Relaxed point defects in TaWN (P4/nmm)

Each is one defect in a periodic cell, named by the atoms that it adds and removes. Nearby atoms may have rearranged, and its site needn't be the most stable one. Unless it was free, the lattice is the bulk crystal's, which may come from another functional.

One N vacancy (N19Ta20W20), relaxed in r2SCAN:
59
Lattice="-9.2427 -3.0809 0 -3.0809 9.2427 0 6.1618 -3.0809 -7.8509" pbc="T T T"
N -3.849 -3.855 -6.885
N -0.774 -3.854 -6.885
N -3.851 -0.77 -6.886
N -0.776 -0.774 -6.893
N 2.314 -0.776 -6.893
N -3.854 2.315 -6.885
N -0.774 2.316 -6.893
N 2.316 2.314 -6.893
N -0.77 5.392 -6.886
N 2.315 5.394 -6.885
Ta 0.77 0.77 -6.699
Ta -2.313 -2.311 -6.552
Ta 3.852 -2.313 -6.552
Ta -5.39 0.771 -6.552
Ta -2.311 3.853 -6.552
Ta 0.767 -2.312 -6.542
Ta -2.312 0.774 -6.542
Ta 3.852 0.767 -6.542
Ta -5.392 3.851 -6.541
Ta 0.774 3.852 -6.542
W -3.854 -3.851 -4.694
W -3.851 -0.77 -4.697
W -0.767 -0.765 -4.714
W 2.305 -0.767 -4.714
W -6.932 2.308 -4.694
W -3.848 2.31 -4.694
W -0.765 2.307 -4.714
W 2.307 2.305 -4.714
W -3.851 5.394 -4.694
W -0.77 5.392 -4.697
W -5.399 -2.308 -3.148
W -2.312 -2.308 -3.148
W -5.39 0.767 -3.148
W -2.303 0.767 -3.148
W 0.77 0.77 -3.147
W -8.475 3.85 -3.148
W 0.767 3.844 -3.148
W -5.392 3.851 -3.134
W -2.308 3.853 -3.148
W -2.308 6.94 -3.148
Ta -6.932 -0.753 -1.303
Ta -3.851 -0.77 -1.297
Ta -0.77 -0.788 -1.303
Ta -10.013 2.311 -1.297
Ta -6.93 2.318 -1.279
Ta -3.858 2.312 -1.279
Ta -0.788 2.31 -1.303
Ta -9.995 5.392 -1.303
Ta -6.925 5.39 -1.279
Ta -3.853 5.384 -1.279
N -8.472 -2.311 -0.964
N -5.402 -2.3 -0.952
N -8.483 0.76 -0.952
N -5.391 0.768 -0.954
N -2.3 0.759 -0.952
N -8.475 3.851 -0.954
N -2.308 3.852 -0.954
N -5.392 6.934 -0.954
N -2.3 6.942 -0.952
